Relaxed point defects in AlGe (P-1)

Each is one defect in a periodic cell, named by the atoms that it adds and removes. Nearby atoms may have rearranged, and its site needn't be the most stable one. Unless it was free, the lattice is the bulk crystal's, which may come from another functional.

One interstitial Be atom (Al32BeGe32), relaxed in r2SCAN with the lattice free:
65
Lattice="-2.2857 11.0976 -0.0191 -10.2231 -1.342 -5.3477 -10.8671 -6.0945 5.4903" pbc="T T T"
Ge -10.516 -1.707 -4.185
Ge -12.755 1.941 -4.174
Ge -10.698 5.595 -4.212
Al -10.572 3.145 -3.722
Al -14.821 3.215 -3.658
Al -12.769 6.933 -3.727
Al -12.612 -0.468 -3.603
Al -10.734 9.214 -2.627
Al -8.212 2.757 -1.796
Al -5.932 -0.895 -1.653
Al -3.981 2.846 -1.688
Al -10.355 6.573 -1.674
Al -16.557 -4.465 -1.606
Al -14.541 -0.839 -1.611
Al -16.649 2.859 -1.625
Al -12.412 2.899 -1.606
Al -6.134 6.477 -1.649
Al -14.623 6.56 -1.631
Ge -3.838 0.426 -1.165
Ge -6.101 4.041 -1.198
Ge -14.396 -3.245 -1.074
Ge -16.618 0.437 -1.076
Ge -8.039 0.355 -1.089
Ge -14.506 4.14 -1.054
Ge -10.239 4.108 -1.147
Ge -18.674 4.212 -1.127
Ge -8.184 7.786 -1.098
Ge -4.009 7.809 -1.137
Ge -18.651 -3.228 -0.999
Al -10.313 -0.757 -1.019
Ge -12.442 0.477 -1.033
Ge -12.47 7.796 -1.026
Be -19.399 -6.608 0.808
Ge -6.75 3.297 1.149
Ge -19.417 -4.363 1.224
Ge -15.149 -4.098 1.21
Ge -17.357 -0.428 1.235
Ge -4.541 -0.392 1.16
Ge -19.657 3.301 1.164
Ge -15.298 3.269 1.244
Ge -10.965 3.289 1.196
Ge -8.941 6.984 1.193
Ge -4.714 6.983 1.169
Ge -10.911 -4.138 1.338
Ge -13.089 -0.405 1.282
Ge -8.849 -0.442 1.259
Al -17.309 -2.91 1.559
Al -6.67 0.863 1.617
Al -17.438 4.548 1.554
Al -19.456 0.869 1.715
Al -13.088 4.507 1.661
Al -8.834 4.556 1.694
Al -6.791 8.272 1.655
Al -8.752 -2.876 1.792
Al -12.998 -2.845 1.769
Al -15.2 0.828 1.756
Al -10.941 0.878 1.794
Al -8.543 0.529 3.781
Al -14.942 4.127 3.818
Al -10.595 -3.168 3.915
Al -12.766 0.491 3.886
Al -10.628 4.245 3.89
Ge -12.82 5.461 4.231
Ge -10.624 1.797 4.338
Ge -12.716 -1.947 4.361
